Relaxed structures: C2/m CuAl(10-1) on P63/mmc Mg(10-10)

2 cells of CuAl(10-1) on 5 of Mg(10-10), with [010] along [2-423]; the film is strained by +3.1% and +0.2% in the plane and −1.1% along its normal. The learned potential PET-MAD placed the film on the substrate, for up to three pairs of terminations. DFT then relaxed up to 6 Å on each side of the interface, with the rest of the substrate held and the rest of the film rigid, and the same atoms of each slab alone.

The interface (40 Al, 40 Cu and 50 Mg atoms), relaxed in r2SCAN+rVV10:
130
Lattice="-6.2835 5.2365 0 -9.4253 -5.2365 0 0 0 40.32" pbc="T T F"
Mg -12.571 -1.312 7.324
Mg -9.429 -1.312 7.324
Mg -6.287 -1.312 7.324
Mg -3.146 -1.312 7.324
Mg -6.287 3.925 7.324
Mg -7.858 -3.93 8.088
Mg -11 1.307 8.088
Mg -7.858 1.307 8.088
Mg -4.717 1.307 8.088
Mg -1.575 1.307 8.088
Mg -10.999 -1.31 10.015
Mg -7.857 -1.31 10.015
Mg -4.716 -1.31 10.015
Mg -7.857 3.927 10.015
Mg -4.716 3.927 10.015
Mg -9.427 -3.927 10.867
Mg -12.569 1.31 10.867
Mg -9.427 1.31 10.867
Mg -6.285 1.31 10.867
Mg -3.144 1.31 10.867
Mg -12.567 -1.309 12.721
Mg -9.425 -1.309 12.721
Mg -6.284 -1.309 12.721
Mg -3.142 -1.309 12.721
Mg -6.283 3.927 12.721
Mg -7.854 -3.927 13.628
Mg -10.996 1.309 13.628
Mg -7.854 1.309 13.628
Mg -4.713 1.309 13.628
Mg -1.571 1.309 13.628
Mg -11.041 -1.295 15.473
Mg -7.862 -1.307 15.463
Mg -4.705 -1.304 15.483
Mg -7.85 3.954 15.548
Mg -4.728 3.929 15.558
Mg -12.581 1.307 16.218
Mg -9.459 -3.955 16.294
Mg -9.341 1.311 16.275
Mg -3.194 1.296 16.381
Mg -6.271 1.405 16.483
Mg -9.476 -1.413 18.114
Mg -6.36 -1.235 18.153
Mg -3.204 -1.401 18.314
Mg -12.598 -1.416 18.395
Mg -10.977 1.142 18.668
Mg -7.867 -3.859 18.808
Mg -1.633 1.103 18.914
Mg -6.114 4.002 19.084
Mg -4.638 1.179 19.219
Mg -7.73 1.622 19.28
Cu -6.075 -2.69 20.312
Cu -9.261 -0.09 20.322
Al -10.86 -2.026 20.767
Cu -2.192 -1.08 20.895
Al -6.875 -0.471 20.995
Al -10.017 2.257 21.034
Cu -8.443 -2.384 21.098
Cu -13.327 -1.868 21.087
Cu -11.587 0.286 21.162
Cu -10.053 -4.397 21.278
Al -13.97 0.485 21.448
Cu -5.478 1.44 21.585
Al -3.037 1.122 21.897
Al -6.307 3.685 22.013
Cu -4.638 -0.905 22.141
Cu -7.904 1.602 22.172
Al -9.424 -0.384 22.645
Al -6.188 -2.867 22.664
Al -9.145 -3.145 23.297
Al -12.205 -0.646 23.28
Cu -1.407 -0.048 23.477
Cu -4.45 2.622 23.51
Al -9.32 3.098 23.677
Al -6.213 0.433 23.775
Cu -3.781 0.219 24.403
Cu -6.904 2.841 24.405
Al -14.817 -0.473 24.494
Al -11.671 -3.145 24.552
Cu -5.346 -1.767 24.622
Cu -8.521 0.857 24.595
Cu -7.028 -3.833 24.742
Cu -10.169 -1.238 24.776
Al -7.732 -1.454 25.31
Al -10.883 1.155 25.303
Cu -9.439 -3.586 25.674
Cu -12.581 -0.968 25.674
Al -1.652 -0.424 25.891
Al -4.794 2.194 25.891
Al -4.435 -0.582 26.619
Al -7.576 2.036 26.619
Cu -6.074 -2.659 26.835
Cu -9.215 -0.04 26.835
Al -10.9 -2.145 27.176
Al -14.042 0.473 27.176
Cu -8.467 -2.392 27.809
Cu -11.609 0.226 27.809
Cu -10.118 -4.434 27.89
Cu -13.26 -1.815 27.89
Al -6.984 -0.515 27.944
Al -10.125 2.103 27.944
Cu -2.34 -1.248 28.102
Cu -5.481 1.37 28.102
Al -3.013 1.179 28.651
Al -6.155 3.798 28.651
Cu -4.779 -1.038 28.98
Cu -7.921 1.58 28.98
Al -6.41 -3.081 29.262
Al -9.552 -0.463 29.262
Al -9.22 -3.283 29.928
Al -12.362 -0.665 29.928
Cu -1.362 -0.033 30.169
Cu -4.504 2.586 30.169
Al -6.226 0.435 30.594
Al -9.368 3.053 30.594
Cu -3.777 0.221 30.889
Cu -6.919 2.84 30.889
Cu -5.468 -1.897 31.301
Cu -8.61 0.721 31.301
Cu -7.103 -3.924 31.431
Cu -10.245 -1.306 31.431
Al -11.766 -3.201 31.555
Al -14.908 -0.583 31.555
Al -7.846 -1.593 31.827
Al -10.988 1.025 31.827
Cu -9.514 -3.673 32.284
Cu -12.655 -1.055 32.284
Al -1.747 -0.478 32.639
Al -4.889 2.14 32.639
Al -4.465 -0.552 33.094
Al -7.607 2.066 33.094

The strained slab of C2/m CuAl(10-1) alone (40 Al and 40 Cu atoms), relaxed in r2SCAN+rVV10:
80
Lattice="-6.2835 5.2365 0 -9.4253 -5.2365 0 0 0 25.92" pbc="T T F"
Cu -6.098 -2.722 6.569
Cu -9.239 -0.104 6.569
Al -10.841 -2.083 7.021
Al -13.983 0.535 7.021
Cu -8.452 -2.385 7.333
Al -6.924 -0.488 7.281
Cu -11.594 0.234 7.332
Al -10.066 2.13 7.281
Cu -10.065 -4.375 7.546
Cu -13.206 -1.756 7.546
Cu -2.29 -1.194 7.815
Cu -5.431 1.424 7.815
Al -3.044 1.125 8.128
Al -6.186 3.743 8.128
Cu -4.711 -0.963 8.37
Cu -7.852 1.655 8.37
Al -6.28 -2.954 8.888
Al -9.422 -0.336 8.888
Al -9.09 -3.147 9.529
Al -12.232 -0.529 9.529
Cu -1.329 0.007 9.768
Cu -4.47 2.625 9.768
Al -6.231 0.422 9.986
Al -9.372 3.04 9.986
Cu -3.777 0.212 10.617
Cu -6.919 2.83 10.617
Al -11.671 -3.108 10.741
Al -14.813 -0.49 10.741
Cu -5.376 -1.772 10.851
Cu -8.518 0.846 10.851
Cu -7.037 -3.839 11.031
Cu -10.179 -1.221 11.031
Al -7.752 -1.467 11.544
Al -10.893 1.151 11.544
Cu -9.449 -3.59 11.918
Cu -12.591 -0.972 11.918
Al -1.662 -0.428 12.135
Al -4.804 2.191 12.135
Al -4.444 -0.586 12.864
Al -7.586 2.032 12.864
Cu -6.084 -2.662 13.079
Cu -9.225 -0.044 13.079
Al -10.91 -2.149 13.42
Al -14.052 0.469 13.42
Cu -10.128 -4.437 14.135
Cu -8.477 -2.396 14.053
Cu -13.27 -1.819 14.135
Cu -11.619 0.223 14.053
Al -6.994 -0.519 14.188
Al -10.135 2.099 14.188
Cu -2.35 -1.252 14.346
Cu -5.491 1.367 14.346
Al -3.023 1.175 14.895
Al -6.165 3.794 14.895
Cu -4.789 -1.042 15.225
Cu -7.931 1.576 15.225
Al -6.42 -3.085 15.506
Al -9.562 -0.467 15.506
Al -9.23 -3.287 16.173
Al -12.372 -0.669 16.173
Cu -1.372 -0.036 16.414
Cu -4.513 2.582 16.414
Al -6.236 0.431 16.838
Al -9.378 3.049 16.838
Cu -3.787 0.218 17.134
Cu -6.929 2.836 17.134
Cu -5.478 -1.901 17.545
Cu -8.62 0.717 17.545
Cu -7.113 -3.928 17.676
Cu -10.255 -1.31 17.676
Al -11.776 -3.205 17.799
Al -14.918 -0.587 17.799
Al -7.856 -1.597 18.071
Al -10.998 1.022 18.071
Cu -9.524 -3.677 18.529
Cu -12.665 -1.059 18.529
Al -1.757 -0.482 18.884
Al -4.899 2.136 18.884
Al -4.475 -0.556 19.339
Al -7.617 2.062 19.339

The interface (40 Al, 40 Cu and 50 Mg atoms), relaxed in r2SCAN+rVV10:
130
Lattice="-6.2835 5.2365 0 -9.4253 -5.2365 0 0 0 40.32" pbc="T T F"
Mg -12.571 -1.312 7.334
Mg -9.429 -1.312 7.334
Mg -6.287 -1.312 7.334
Mg -3.146 -1.312 7.334
Mg -6.287 3.925 7.334
Mg -7.858 -3.93 8.098
Mg -11 1.307 8.098
Mg -7.858 1.307 8.098
Mg -4.717 1.307 8.098
Mg -1.575 1.307 8.098
Mg -10.999 -1.31 10.024
Mg -7.857 -1.31 10.024
Mg -4.716 -1.31 10.024
Mg -7.857 3.927 10.024
Mg -4.716 3.927 10.024
Mg -9.427 -3.927 10.876
Mg -12.569 1.31 10.876
Mg -9.427 1.31 10.876
Mg -6.285 1.31 10.876
Mg -3.144 1.31 10.876
Mg -12.567 -1.309 12.73
Mg -9.425 -1.309 12.73
Mg -6.284 -1.309 12.73
Mg -3.142 -1.309 12.73
Mg -6.283 3.927 12.73
Mg -7.854 -3.927 13.637
Mg -10.996 1.309 13.637
Mg -7.854 1.309 13.637
Mg -4.713 1.309 13.637
Mg -1.571 1.309 13.637
Mg -7.806 -1.301 15.443
Mg -10.993 -1.294 15.466
Mg -4.675 -1.282 15.497
Mg -7.877 3.934 15.476
Mg -14.138 -1.291 15.601
Mg -9.514 -3.906 16.2
Mg -12.457 1.328 16.218
Mg -6.322 1.314 16.461
Mg -3.168 1.267 16.515
Mg -9.397 1.389 16.498
Mg -9.279 -1.396 18.056
Mg -6.216 -1.255 18.183
Mg -6.462 3.896 18.206
Mg -12.39 -1.332 18.358
Mg -7.848 -4.173 18.469
Mg -3.174 -1.22 18.894
Mg -10.813 -3.949 19.089
Mg -11.146 1.532 19.102
Mg -4.872 1.571 19.242
Mg -8.03 1.02 19.475
Al -10.323 -0.613 20.529
Al -7.138 -2.744 20.576
Cu -15.182 0.095 20.634
Cu -12.056 -2.532 20.82
Al -7.325 3.344 21
Al -12.867 -0.215 21.383
Al -9.69 -2.951 21.702
Cu -1.762 0.384 21.68
Al -4.142 0.686 21.74
Cu -4.95 3.061 21.659
Cu -3.406 -1.663 21.77
Cu -6.561 1.024 21.768
Cu -8.212 -0.973 21.92
Cu -11.329 1.585 21.893
Al -5.811 -1.326 22.545
Al -8.934 1.322 22.503
Cu -7.492 -3.432 22.894
Cu -10.636 -0.79 22.908
Al -15.357 -0.241 23.096
Al -12.203 -2.747 23.224
Al -2.432 -0.423 23.848
Al -5.619 2.237 23.839
Cu -10.398 2.732 24.043
Cu -7.265 0.156 24.058
Al -8.95 -1.979 24.402
Al -12.106 0.633 24.355
Cu -6.52 -2.223 24.991
Cu -9.673 0.391 24.996
Al -5.009 -0.335 25.114
Al -8.158 2.288 25.117
Cu -8.156 -4.254 25.157
Cu -11.293 -1.612 25.193
Cu -3.52 1.552 25.33
Cu -6.654 4.181 25.295
Al -10.525 -3.934 25.913
Al -13.667 -1.316 25.913
Cu -2.783 -0.801 26.253
Cu -5.925 1.817 26.253
Al -7.563 -0.257 26.47
Al -10.705 2.361 26.47
Al -7.204 -3.034 27.199
Al -10.346 -0.416 27.199
Cu -11.985 -2.492 27.414
Cu -15.127 0.126 27.414
Al -4.245 0.64 27.755
Al -7.386 3.258 27.755
Cu -1.818 0.398 28.306
Cu -4.96 3.016 28.306
Cu -3.474 -1.66 28.452
Cu -6.616 0.958 28.452
Al -9.75 -2.961 28.585
Al -12.892 -0.343 28.585
Cu -8.252 -1.08 28.654
Cu -11.393 1.538 28.654
Al -5.808 -1.3 29.268
Al -8.95 1.318 29.268
Cu -7.483 -3.401 29.599
Cu -10.625 -0.783 29.599
Al -2.907 2.322 29.8
Al -6.048 4.941 29.8
Al -2.576 -0.512 30.456
Al -5.717 2.106 30.456
Cu -7.285 0.125 30.699
Cu -10.427 2.743 30.699
Al -8.952 -1.962 31.228
Al -12.093 0.656 31.228
Cu -8.225 -4.332 31.77
Cu -6.574 -2.264 31.776
Cu -11.367 -1.714 31.77
Cu -9.716 0.354 31.776
Cu -3.569 1.508 31.982
Cu -6.71 4.126 31.982
Al -5.086 -0.387 32.087
Al -8.227 2.232 32.087
Al -10.605 -4.028 32.254
Al -13.747 -1.409 32.254
Cu -2.817 -0.837 32.822
Cu -5.959 1.782 32.822
Al -7.59 -0.232 33.101
Al -10.731 2.386 33.101

The strained slab of C2/m CuAl(10-1) alone (40 Al and 40 Cu atoms), relaxed in r2SCAN+rVV10:
80
Lattice="-6.2835 5.2365 0 -9.4253 -5.2365 0 0 0 25.6" pbc="T T F"
Al -7.159 -3.045 6.491
Al -10.301 -0.426 6.491
Cu -11.945 -2.452 6.765
Cu -15.086 0.166 6.765
Al -4.137 0.76 7.289
Al -7.279 3.378 7.289
Al -9.664 -2.889 7.458
Al -12.805 -0.27 7.458
Cu -1.764 0.447 7.627
Cu -4.906 3.065 7.627
Cu -3.382 -1.571 7.825
Cu -8.181 -1.018 7.835
Cu -6.524 1.048 7.824
Cu -11.323 1.6 7.834
Al -5.805 -1.327 8.375
Al -8.947 1.291 8.375
Cu -7.476 -3.407 8.904
Cu -10.618 -0.789 8.904
Al -12.199 -2.785 9.136
Al -15.34 -0.167 9.136
Al -2.415 -0.349 9.814
Al -5.557 2.269 9.814
Cu -7.271 0.122 10.012
Cu -10.413 2.74 10.012
Al -8.941 -1.966 10.302
Al -12.083 0.653 10.302
Cu -6.518 -2.21 10.979
Al -5.008 -0.321 11.036
Cu -9.66 0.408 10.979
Al -8.15 2.298 11.036
Cu -8.143 -4.236 11.159
Cu -11.284 -1.617 11.159
Cu -3.508 1.565 11.304
Cu -6.65 4.184 11.305
Al -10.522 -3.932 11.88
Al -13.663 -1.314 11.88
Cu -2.78 -0.799 12.22
Cu -5.921 1.819 12.22
Al -7.56 -0.256 12.436
Al -10.702 2.363 12.436
Al -7.201 -3.032 13.165
Al -10.342 -0.414 13.165
Cu -11.981 -2.49 13.381
Cu -15.123 0.128 13.381
Al -4.241 0.642 13.722
Al -7.383 3.26 13.722
Cu -1.815 0.4 14.273
Cu -4.957 3.018 14.273
Cu -3.471 -1.658 14.419
Cu -6.612 0.96 14.419
Al -9.747 -2.96 14.552
Cu -8.248 -1.079 14.62
Al -12.888 -0.341 14.552
Cu -11.39 1.539 14.62
Al -5.804 -1.299 15.235
Al -8.946 1.32 15.235
Cu -7.48 -3.4 15.566
Cu -10.622 -0.781 15.566
Al -2.903 2.324 15.767
Al -6.045 4.942 15.767
Al -2.572 -0.51 16.423
Al -5.714 2.108 16.423
Cu -7.281 0.127 16.665
Cu -10.423 2.745 16.665
Al -8.948 -1.96 17.195
Al -12.09 0.658 17.195
Cu -8.221 -4.33 17.736
Cu -6.57 -2.263 17.742
Cu -11.363 -1.712 17.736
Cu -9.712 0.356 17.742
Cu -3.565 1.51 17.948
Cu -6.707 4.128 17.948
Al -5.082 -0.385 18.054
Al -8.224 2.233 18.054
Al -10.602 -4.026 18.221
Al -13.744 -1.408 18.221
Cu -2.813 -0.835 18.788
Cu -5.955 1.783 18.788
Al -7.586 -0.23 19.068
Al -10.728 2.388 19.068

The interface (40 Al, 40 Cu and 50 Mg atoms), relaxed in r2SCAN+rVV10:
130
Lattice="-6.2835 5.2365 0 -9.4253 -5.2365 0 0 0 40.32" pbc="T T F"
Mg -12.571 -1.312 7.295
Mg -9.429 -1.312 7.295
Mg -6.287 -1.312 7.295
Mg -3.146 -1.312 7.295
Mg -6.287 3.925 7.295
Mg -7.858 -3.93 8.059
Mg -11 1.307 8.059
Mg -7.858 1.307 8.059
Mg -4.717 1.307 8.059
Mg -1.575 1.307 8.059
Mg -10.999 -1.31 9.985
Mg -7.857 -1.31 9.985
Mg -4.716 -1.31 9.985
Mg -7.857 3.927 9.985
Mg -4.716 3.927 9.985
Mg -9.427 -3.927 10.837
Mg -12.569 1.31 10.837
Mg -9.427 1.31 10.837
Mg -6.285 1.31 10.837
Mg -3.144 1.31 10.837
Mg -12.567 -1.309 12.691
Mg -9.425 -1.309 12.691
Mg -6.284 -1.309 12.691
Mg -3.142 -1.309 12.691
Mg -6.283 3.927 12.691
Mg -7.854 -3.927 13.598
Mg -10.996 1.309 13.598
Mg -7.854 1.309 13.598
Mg -4.713 1.309 13.598
Mg -1.571 1.309 13.598
Mg -10.929 -1.272 15.346
Mg -7.797 -1.339 15.415
Mg -4.705 3.908 15.382
Mg -4.72 -1.301 15.539
Mg -7.862 3.909 15.543
Mg -3.101 1.261 16.168
Mg -9.397 -3.933 16.337
Mg -6.391 1.28 16.349
Mg -12.625 1.241 16.476
Mg -9.502 1.429 16.616
Mg -12.361 -1.574 17.911
Mg -9.321 -1.295 17.982
Mg -6.075 3.902 18.145
Mg -6.191 -1.508 18.35
Mg -4.651 1.13 18.648
Mg -1.613 1.047 18.877
Mg -3.129 -1.624 19.167
Mg -7.618 0.911 19.362
Mg -11.323 1.09 19.421
Mg -8.313 -3.563 19.69
Al -13.376 -0.785 20.266
Al -10.691 -1.669 20.352
Cu -5.04 -0.214 20.872
Al -6.556 4.49 20.868
Al -3.382 1.92 20.95
Cu -8.107 2.543 21.262
Al -6.583 -2.167 21.392
Al -9.666 0.461 21.694
Cu -10.561 -3.827 21.871
Al -5.839 1.98 22.001
Cu -10.518 2.752 21.976
Al -2.744 -0.525 22.082
Cu -7.326 0.114 22.072
Cu -12.151 0.653 22.06
Cu -8.945 -1.914 22.163
Cu -13.828 -1.4 22.556
Al -8.257 -4.24 22.866
Al -11.381 -1.659 23.025
Cu -3.615 1.495 23.342
Cu -6.827 4.105 23.289
Al -5.245 -0.538 23.43
Al -8.394 2.095 23.603
Al -8.045 -0.719 24.214
Al -11.186 1.922 24.172
Cu -9.693 -2.829 24.41
Cu -12.79 -0.097 24.432
Al -1.964 0.309 24.806
Al -5.133 2.904 24.826
Cu -12.101 -2.546 25.407
Cu -15.234 0.072 25.371
Al -7.462 -3.257 25.496
Al -10.587 -0.671 25.534
Cu -4.325 0.636 25.535
Cu -7.455 3.285 25.569
Cu -5.946 -1.375 25.658
Cu -9.108 1.229 25.723
Al -3.536 -1.642 26.284
Al -6.678 0.976 26.284
Cu -8.361 -1.128 26.624
Cu -11.503 1.49 26.624
Al -9.999 -3.202 26.841
Al -13.141 -0.584 26.841
Al -3.357 1.876 27.57
Al -6.498 4.494 27.57
Cu -4.996 -0.2 27.785
Cu -8.137 2.418 27.785
Al -6.681 -2.305 28.126
Al -9.822 0.313 28.126
Cu -7.397 0.069 28.66
Cu -10.539 2.687 28.66
Cu -9.062 -2.003 28.84
Cu -12.204 0.615 28.84
Al -2.764 -0.67 28.939
Al -5.905 1.948 28.939
Cu -10.671 -4.006 29.069
Cu -13.812 -1.387 29.069
Al -8.216 -4.213 29.683
Al -11.358 -1.595 29.683
Cu -3.676 1.457 29.892
Cu -6.818 4.075 29.892
Al -5.348 -0.627 30.17
Al -8.49 1.991 30.17
Al -8.161 -0.845 30.792
Al -11.303 1.773 30.792
Cu -9.715 -2.815 31.289
Cu -12.857 -0.197 31.289
Al -1.951 0.344 31.548
Al -5.093 2.962 31.548
Cu -12.143 -2.586 31.858
Cu -15.285 0.032 31.858
Cu -4.356 0.61 32.109
Cu -7.497 3.228 32.109
Al -7.535 -3.338 32.445
Cu -5.993 -1.419 32.351
Al -10.676 -0.72 32.445
Cu -9.134 1.2 32.351
Al -3.593 -1.703 32.557
Al -6.735 0.916 32.557
Cu -8.329 -1.062 33.127
Cu -11.471 1.556 33.127

The strained slab of C2/m CuAl(10-1) alone (40 Al and 40 Cu atoms), relaxed in r2SCAN+rVV10:
80
Lattice="-6.2835 5.2365 0 -9.4253 -5.2365 0 0 0 25.92" pbc="T T F"
Al -13.052 -0.789 6.514
Al -8.345 -3.812 6.669
Al -3.303 1.869 6.991
Al -6.459 4.375 7.077
Cu -4.937 -0.13 7.382
Cu -8.119 2.437 7.382
Al -6.544 -2.125 7.745
Al -9.763 0.422 7.9
Al -2.668 -0.591 8.091
Al -5.834 1.999 8.107
Cu -10.539 -3.96 8.336
Cu -8.941 -1.948 8.343
Cu -7.362 0.122 8.277
Cu -12.2 0.714 8.337
Cu -10.49 2.748 8.267
Cu -13.833 -1.4 8.783
Al -11.38 -1.663 8.972
Al -8.265 -4.304 9.297
Cu -3.601 1.504 9.489
Cu -6.806 4.109 9.551
Al -5.215 -0.519 9.751
Al -8.362 2.098 9.764
Al -8.012 -0.757 10.414
Al -11.186 1.903 10.41
Cu -9.73 -2.805 10.633
Cu -12.775 -0.162 10.696
Al -1.974 0.303 10.948
Al -5.142 2.886 11.036
Cu -12.108 -2.55 11.612
Cu -15.247 0.058 11.636
Al -10.58 -0.673 11.713
Al -7.464 -3.274 11.758
Cu -4.3 0.656 11.772
Cu -7.473 3.276 11.799
Cu -5.953 -1.388 11.92
Cu -9.098 1.222 11.926
Al -3.54 -1.652 12.511
Al -6.682 0.966 12.511
Cu -8.365 -1.138 12.851
Cu -11.507 1.48 12.851
Al -10.004 -3.212 13.068
Al -13.145 -0.594 13.068
Al -3.361 1.866 13.797
Al -6.503 4.484 13.797
Cu -5 -0.21 14.012
Cu -8.142 2.408 14.012
Al -6.685 -2.315 14.353
Al -9.827 0.303 14.353
Cu -7.401 0.059 14.887
Cu -10.543 2.677 14.887
Cu -9.066 -2.013 15.067
Cu -12.208 0.605 15.067
Al -2.768 -0.68 15.166
Al -5.91 1.938 15.166
Cu -10.675 -4.016 15.296
Cu -13.817 -1.397 15.296
Al -8.221 -4.223 15.91
Al -11.363 -1.605 15.91
Cu -3.681 1.447 16.119
Cu -6.823 4.065 16.119
Al -5.352 -0.637 16.397
Al -8.494 1.981 16.397
Al -8.166 -0.855 17.019
Al -11.307 1.763 17.019
Cu -9.72 -2.825 17.517
Cu -12.861 -0.207 17.517
Al -1.955 0.334 17.775
Al -5.097 2.952 17.775
Cu -12.148 -2.596 18.085
Cu -15.289 0.022 18.085
Cu -4.36 0.6 18.336
Cu -7.502 3.218 18.336
Cu -5.997 -1.429 18.578
Cu -9.139 1.19 18.578
Al -7.539 -3.348 18.672
Al -10.681 -0.73 18.672
Al -3.598 -1.713 18.784
Al -6.74 0.906 18.784
Cu -8.333 -1.072 19.354
Cu -11.475 1.546 19.354
